Relaxed surfaces of Ba2ZnSi3 (P6/mmm)

Miller indices refer to the conventional cell with roughly a = 8.4 Å, c = 4.9 Å. A slab's termination, or an adsorbate's site, needn't be the most stable one. Unless it was free, the lattice is the bulk crystal's, which may come from another functional.

A (0001) slab with Ba4 beyond the crystal's formula (12 Ba, 12 Si and 4 Zn atoms), relaxed in r2SCAN+rVV10:
28
Lattice="8.3238 0 0 -4.1619 7.2086 0 0 0 26.0053" pbc="T T F"
Ba 4.162 0 7.98
Ba -2.081 3.604 7.98
Ba 2.081 3.604 7.98
Ba 0 0 8.06
Si 2.066 1.193 10.449
Si 6.258 1.193 10.449
Si 0 2.385 10.449
Zn 4.162 2.403 10.428
Zn 0 4.806 10.428
Si 4.162 4.823 10.449
Si -2.096 6.016 10.449
Si 2.096 6.016 10.449
Ba 0 0 13.003
Ba 4.162 0 13.003
Ba -2.081 3.604 13.003
Ba 2.081 3.604 13.003
Si 2.066 1.193 15.557
Si 6.258 1.193 15.557
Si 0 2.385 15.557
Zn 4.162 2.403 15.577
Zn 0 4.806 15.577
Si 4.162 4.823 15.557
Si -2.096 6.016 15.557
Si 2.096 6.016 15.557
Ba 0 0 17.945
Ba 4.162 0 18.025
Ba -2.081 3.604 18.025
Ba 2.081 3.604 18.025

A (0001) slab with Ba6 beyond the crystal's formula (22 Ba, 24 Si and 8 Zn atoms), relaxed in r2SCAN+rVV10:
54
Lattice="8.3238 0 0 0 14.4172 0 0 0 26.0053" pbc="T T F"
Ba 4.162 0 8.037
Ba 2.066 3.549 8.008
Ba 6.258 3.549 8.008
Ba 0 7.209 7.972
Ba 4.162 7.209 8.036
Ba 2.066 10.868 8.008
Ba 6.258 10.868 8.008
Si 2.055 1.186 10.427
Si 6.269 1.186 10.427
Zn 0 4.791 10.427
Si 4.162 4.819 10.423
Si 2.097 6.014 10.436
Si 6.226 6.014 10.436
Si 2.097 8.403 10.436
Si 6.226 8.403 10.436
Zn 0 9.626 10.427
Si 4.162 9.598 10.423
Si 2.055 13.231 10.427
Si 6.269 13.231 10.427
Si 0 2.373 10.458
Zn 4.162 2.388 10.488
Si 0 12.044 10.458
Zn 4.162 12.029 10.488
Ba 0 0 13.003
Ba 4.162 0 13.003
Ba 2.068 3.59 13.003
Ba 6.255 3.59 13.003
Ba 0 7.209 13.003
Ba 4.162 7.209 13.003
Ba 2.068 10.827 13.003
Ba 6.255 10.827 13.003
Si 0 2.373 15.548
Zn 4.162 2.388 15.518
Si 0 12.044 15.548
Zn 4.162 12.029 15.518
Si 2.055 1.186 15.579
Si 6.269 1.186 15.579
Zn 0 4.791 15.578
Si 4.162 4.819 15.582
Si 2.097 6.014 15.569
Si 6.226 6.014 15.569
Si 2.097 8.403 15.569
Si 6.226 8.403 15.569
Zn 0 9.626 15.578
Si 4.162 9.598 15.582
Si 2.055 13.231 15.579
Si 6.269 13.231 15.579
Ba 4.162 0 17.968
Ba 2.066 3.549 17.997
Ba 6.258 3.549 17.997
Ba 0 7.209 18.033
Ba 4.162 7.209 17.969
Ba 2.066 10.868 17.997
Ba 6.258 10.868 17.997

A (0001) slab with Ba12Si6 beyond the crystal's formula (24 Ba, 24 Si and 6 Zn atoms), relaxed in r2SCAN+rVV10:
54
Lattice="8.3238 0 0 0 14.4172 0 0 0 26.0053" pbc="T T F"
Ba 0 7.217 8.005
Ba 2.089 10.833 8.014
Ba 6.235 10.833 8.014
Ba 0 0.008 8.142
Ba 4.162 7.225 8.091
Ba 4.162 0.074 8.182
Ba 2.142 3.573 8.18
Ba 6.181 3.573 8.18
Si 4.162 4.901 10.432
Si 2.079 8.442 10.414
Si 6.245 8.442 10.414
Si 0 11.992 10.432
Zn 4.162 12.023 10.431
Si 2.066 1.165 10.465
Si 6.258 1.165 10.465
Si 0 2.328 10.507
Zn 0 4.808 10.479
Si 2.1 6.079 10.493
Si 6.224 6.079 10.493
Si 4.162 9.607 10.519
Si 2.028 13.204 10.532
Si 6.296 13.204 10.532
Zn 0 9.626 10.561
Ba 2.158 3.576 12.921
Ba 6.166 3.576 12.921
Ba 0 0 13.003
Ba 4.162 0 13.003
Ba 0 7.209 13.003
Ba 4.162 7.209 13.003
Ba 2.158 10.841 13.084
Ba 6.166 10.841 13.084
Zn 0 4.791 15.444
Si 2.028 1.213 15.474
Si 6.296 1.213 15.474
Si 4.162 4.81 15.486
Si 2.1 8.338 15.512
Si 6.224 8.338 15.512
Zn 0 9.609 15.527
Si 0 12.089 15.499
Si 2.066 13.252 15.541
Si 6.258 13.252 15.541
Si 0 2.425 15.574
Zn 4.162 2.394 15.574
Si 2.079 5.975 15.591
Si 6.245 5.975 15.591
Si 4.162 9.516 15.573
Ba 2.142 10.844 17.825
Ba 6.181 10.844 17.825
Ba 4.162 14.343 17.823
Ba 4.162 7.192 17.915
Ba 0 14.41 17.863
Ba 2.089 3.584 17.992
Ba 6.235 3.584 17.992
Ba 0 7.2 18

A (0001) slab with Si3Zn beyond the crystal's formula (10 Ba, 18 Si and 6 Zn atoms), relaxed in r2SCAN+rVV10:
34
Lattice="8.3238 0 0 -4.1619 7.2086 0 0 0 31.1079" pbc="T T F"
Ba 0 0 8.238
Zn 4.162 2.403 10.307
Zn 0 4.806 10.307
Si 2.05 1.184 10.501
Si 6.274 1.184 10.501
Si 0 2.367 10.501
Si 4.162 4.841 10.501
Si -2.112 6.025 10.501
Si 2.112 6.025 10.501
Ba 0 0 12.983
Ba 4.162 0 12.975
Ba -2.081 3.604 12.975
Ba 2.081 3.604 12.975
Si 2.059 1.189 15.554
Si 6.265 1.189 15.554
Si 0 2.377 15.554
Zn 4.162 2.403 15.554
Zn 0 4.806 15.554
Si 4.162 4.831 15.554
Si -2.103 6.02 15.554
Si 2.103 6.02 15.554
Ba 0 0 18.125
Ba 4.162 0 18.133
Ba -2.081 3.604 18.133
Ba 2.081 3.604 18.133
Si 2.05 1.184 20.607
Si 6.274 1.184 20.607
Si 0 2.367 20.607
Si 4.162 4.841 20.607
Si -2.112 6.025 20.607
Si 2.112 6.025 20.607
Zn 4.162 2.403 20.801
Zn 0 4.806 20.801
Ba 0 0 22.87

A (0001) slab with Si3Zn beyond the crystal's formula (22 Ba, 36 Si and 12 Zn atoms), relaxed in r2SCAN+rVV10:
70
Lattice="8.3238 0 0 0 14.4172 0 0 0 31.1079" pbc="T T F"
Ba 0 0 8.146
Ba 4.162 0 8.113
Ba 4.162 7.209 8.219
Zn 0 4.818 10.284
Zn 0 9.599 10.284
Si 0 2.383 10.433
Zn 4.162 2.452 10.439
Si 0 12.034 10.433
Zn 4.162 11.965 10.439
Si 2.054 1.193 10.457
Si 6.27 1.193 10.457
Si 4.162 4.856 10.501
Si 2.109 6.028 10.515
Si 6.215 6.028 10.515
Si 2.109 8.389 10.515
Si 6.215 8.389 10.515
Si 4.162 9.561 10.501
Si 2.054 13.224 10.457
Si 6.27 13.224 10.457
Ba 0 0 12.979
Ba 4.162 0 12.987
Ba 2.064 3.61 12.993
Ba 6.26 3.61 12.993
Ba 0 7.209 12.983
Ba 4.162 7.209 13.001
Ba 2.064 10.807 12.993
Ba 6.26 10.807 12.993
Si 2.06 1.188 15.554
Si 6.264 1.188 15.554
Si 0 2.369 15.554
Zn 4.162 2.401 15.554
Zn 0 4.806 15.554
Si 4.162 4.827 15.554
Si 2.104 6.022 15.554
Si 6.219 6.022 15.554
Si 2.104 8.396 15.554
Si 6.219 8.396 15.554
Zn 0 9.611 15.554
Si 4.162 9.59 15.554
Si 0 12.048 15.554
Zn 4.162 12.016 15.554
Si 2.06 13.23 15.554
Si 6.264 13.23 15.554
Ba 0 0 18.129
Ba 4.162 0 18.121
Ba 2.064 3.61 18.115
Ba 6.26 3.61 18.115
Ba 0 7.209 18.125
Ba 4.162 7.209 18.107
Ba 2.064 10.807 18.115
Ba 6.26 10.807 18.115
Si 4.162 4.856 20.607
Si 2.109 6.028 20.593
Si 6.215 6.028 20.593
Si 2.109 8.389 20.593
Si 6.215 8.389 20.593
Si 4.162 9.561 20.607
Si 2.054 1.193 20.651
Si 6.27 1.193 20.651
Si 0 2.383 20.675
Zn 4.162 2.452 20.669
Si 0 12.034 20.675
Zn 4.162 11.965 20.669
Si 2.054 13.224 20.651
Si 6.27 13.224 20.651
Zn 0 4.818 20.824
Zn 0 9.599 20.824
Ba 4.162 7.209 22.889
Ba 0 0 22.962
Ba 4.162 0 22.995

A (0001) slab (8 Ba, 12 Si and 4 Zn atoms), relaxed in r2SCAN+rVV10:
24
Lattice="8.3238 0 0 -4.1619 7.2086 0 0 0 26.0053" pbc="T T F"
Ba 0 0 8.141
Ba 4.162 0 8.122
Si 0 2.367 10.421
Zn 4.162 2.441 10.447
Zn 0 4.768 10.447
Si 4.162 4.842 10.421
Si 2.054 1.19 10.466
Si 6.269 1.19 10.466
Si -2.107 6.019 10.466
Si 2.107 6.019 10.466
Ba 0 0 13.003
Ba 4.162 0 13.003
Ba -2.081 3.604 13.003
Ba 2.081 3.604 13.003
Si 2.054 1.19 15.539
Si 6.269 1.19 15.539
Si -2.107 6.019 15.539
Si 2.107 6.019 15.539
Si 0 2.367 15.584
Zn 4.162 2.441 15.558
Zn 0 4.768 15.558
Si 4.162 4.842 15.584
Ba 0 0 17.864
Ba 4.162 0 17.884

A (0001) slab with Ba10Si6 beyond the crystal's formula (22 Ba, 24 Si and 6 Zn atoms), relaxed in r2SCAN+rVV10:
52
Lattice="8.3238 0 0 0 14.4172 0 0 0 26.0053" pbc="T T F"
Ba 0.017 7.109 8.035
Ba 2.075 10.819 7.988
Ba 6.225 10.841 7.978
Ba 0.032 0.086 8.149
Ba 4.138 7.143 8.114
Ba 4.098 0.219 8.256
Ba 5.999 3.536 8.331
Si 2.075 8.431 10.446
Si 6.252 8.44 10.386
Si 4.156 9.602 10.423
Zn 4.141 12.037 10.409
Si 8.317 11.989 10.383
Si 6.276 1.165 10.512
Si 0.018 2.334 10.49
Zn 0.025 4.781 10.521
Si 4.155 4.907 10.536
Si 2.107 6.068 10.466
Si 6.221 6.082 10.489
Si 2.004 13.212 10.526
Si 6.288 13.209 10.451
Si 2.064 1.17 10.554
Zn 8.322 9.622 10.558
Ba 2.177 3.568 12.946
Ba 6.177 3.585 12.95
Ba 0 0 13.003
Ba 4.162 0 13.003
Ba 0 7.209 13.003
Ba 4.162 7.209 13.003
Ba 2.147 10.832 13.055
Ba 6.147 10.85 13.06
Zn 0.001 4.795 15.447
Si 6.319 1.205 15.479
Si 2.103 8.335 15.516
Si 6.216 8.349 15.539
Si 4.169 9.51 15.47
Zn 8.299 9.636 15.484
Si 8.306 12.083 15.515
Si 6.259 13.247 15.451
Si 2.048 13.253 15.493
Si 2.036 1.208 15.554
Si 0.006 2.428 15.622
Zn 4.183 2.38 15.596
Si 4.167 4.815 15.582
Si 2.072 5.977 15.62
Si 6.249 5.986 15.559
Ba 2.325 10.882 17.674
Ba 4.225 14.199 17.75
Ba 4.186 7.275 17.892
Ba 8.292 14.331 17.856
Ba 2.099 3.576 18.027
Ba 6.249 3.598 18.017
Ba 8.307 7.309 17.97

A (0001) slab with Ba2Zn2 beyond the crystal's formula (10 Ba, 12 Si and 6 Zn atoms), relaxed in r2SCAN+rVV10:
28
Lattice="8.3238 0 0 -4.1619 7.2086 0 0 0 26.0053" pbc="T T F"
Ba -2.081 3.604 7.994
Ba 2.081 3.604 7.994
Ba 0 0 8.075
Zn 4.162 0 8.538
Zn 4.162 2.328 10.404
Si 0 2.418 10.401
Si 4.162 4.791 10.401
Zn 0 4.881 10.404
Si 2.051 1.191 10.516
Si 6.273 1.191 10.516
Si -2.111 6.018 10.516
Si 2.111 6.018 10.516
Ba 0 0 13.003
Ba 4.162 0 13.003
Ba -2.081 3.604 13.003
Ba 2.081 3.604 13.003
Si 2.051 1.191 15.489
Si 6.273 1.191 15.489
Si -2.111 6.018 15.489
Si 2.111 6.018 15.489
Zn 4.162 2.328 15.602
Si 0 2.418 15.604
Si 4.162 4.791 15.604
Zn 0 4.881 15.602
Zn 4.162 0 17.468
Ba 0 0 17.93
Ba -2.081 3.604 18.011
Ba 2.081 3.604 18.011
